Relaxed structures: Os(0001) on Mo-ended MoC(0001) (tungsten carbide structure)

The metal film is strained to fit the substrate, and the learned potential PET-MAD placed it. DFT then relaxed the substrate's upper half and the film's two nearest planes, with the rest of the film rigid.

The substrate's slab alone (36 C and 36 Mo atoms), relaxed in r2SCAN+rVV10:
72
Lattice="8.7179 5.0333 0 -8.7179 5.0333 0 0 0 26.4635" pbc="T T F"
C -1.452 0.84 5.5
C 1.454 0.84 5.5
C -5.811 3.357 5.5
C -2.905 3.357 5.5
C 0.001 3.357 5.5
C 2.907 3.357 5.5
C 5.813 3.357 5.5
C -4.358 5.873 5.5
C -1.452 5.873 5.5
C 1.454 5.873 5.5
C 4.36 5.873 5.5
C 0.001 8.39 5.5
Mo 0 0.001 6.581
Mo -4.359 2.518 6.581
Mo -1.453 2.518 6.581
Mo 1.453 2.518 6.581
Mo 4.359 2.518 6.581
Mo -5.812 5.034 6.581
Mo -2.906 5.034 6.581
Mo 0 5.034 6.581
Mo 2.906 5.034 6.581
Mo 5.812 5.034 6.581
Mo -1.453 7.551 6.581
Mo 1.453 7.551 6.581
C -1.453 0.839 8.069
C 1.453 0.839 8.069
C -5.812 3.355 8.069
C -2.906 3.356 8.069
C 0 3.356 8.069
C 2.906 3.356 8.069
C 5.812 3.355 8.069
C -4.359 5.872 8.069
C -1.453 5.872 8.069
C 1.453 5.872 8.069
C 4.359 5.872 8.069
C 0 8.389 8.069
Mo 0 0 9.435
Mo -4.359 2.517 9.436
Mo -1.453 2.517 9.436
Mo 1.453 2.517 9.435
Mo 4.359 2.517 9.436
Mo -5.812 5.034 9.436
Mo -2.906 5.034 9.436
Mo 0 5.034 9.436
Mo 2.906 5.034 9.436
Mo 5.812 5.034 9.436
Mo -1.453 7.55 9.436
Mo 1.453 7.55 9.435
C -1.453 0.839 10.896
C 1.453 0.839 10.896
C -5.812 3.356 10.896
C -2.906 3.356 10.896
C 0 3.356 10.896
C 2.906 3.356 10.896
C 5.812 3.356 10.896
C -4.359 5.872 10.896
C -1.453 5.872 10.896
C 1.453 5.872 10.896
C 4.359 5.872 10.896
C 0 8.389 10.896
Mo 0 0 12.219
Mo -4.359 2.517 12.219
Mo -1.453 2.517 12.219
Mo 1.453 2.517 12.219
Mo 4.359 2.517 12.219
Mo -5.812 5.034 12.219
Mo -2.906 5.034 12.219
Mo 0 5.034 12.219
Mo 2.906 5.034 12.219
Mo 5.812 5.034 12.219
Mo -1.453 7.55 12.219
Mo 1.453 7.55 12.219

The strained film alone (52 Os atoms), relaxed in r2SCAN+rVV10:
52
Lattice="8.7179 5.0333 0 -8.7179 5.0333 0 0 0 26.4635" pbc="T T F"
Os -0.019 0.826 14.682
Os -2.701 1.6 14.682
Os 1.993 2.762 14.682
Os -0.689 3.536 14.682
Os 6.687 3.923 14.682
Os -3.372 4.31 14.682
Os 4.005 4.698 14.682
Os -6.054 5.085 14.682
Os 1.323 5.472 14.682
Os -1.36 6.246 14.682
Os -4.042 7.021 14.682
Os 3.334 7.408 14.682
Os 0.652 8.182 14.682
Os 0.428 2.374 16.734
Os -2.254 3.149 16.734
Os 5.123 3.536 16.734
Os -4.936 3.923 16.734
Os 2.44 4.31 16.734
Os -7.619 4.697 16.734
Os -0.242 5.085 16.734
Os 7.134 5.472 16.734
Os -2.925 5.859 16.734
Os 4.452 6.246 16.734
Os -5.607 6.633 16.734
Os 1.77 7.02 16.734
Os -0.913 7.795 16.734
Os -0.019 0.825 18.854
Os -2.702 1.6 18.854
Os 1.993 2.761 18.854
Os -0.69 3.536 18.854
Os 6.687 3.923 18.854
Os -3.372 4.31 18.854
Os 4.004 4.697 18.854
Os -6.055 5.084 18.854
Os 1.322 5.471 18.854
Os -1.36 6.246 18.854
Os -4.043 7.02 18.854
Os 3.334 7.407 18.854
Os 0.651 8.182 18.854
Os 0.428 2.374 21.009
Os -2.254 3.148 21.009
Os 5.122 3.536 21.009
Os -4.937 3.923 21.009
Os 2.44 4.31 21.009
Os -7.619 4.697 21.009
Os -0.243 5.084 21.009
Os 7.134 5.471 21.009
Os -2.925 5.859 21.009
Os 4.451 6.246 21.009
Os -5.608 6.633 21.009
Os 1.769 7.02 21.009
Os -0.913 7.795 21.009
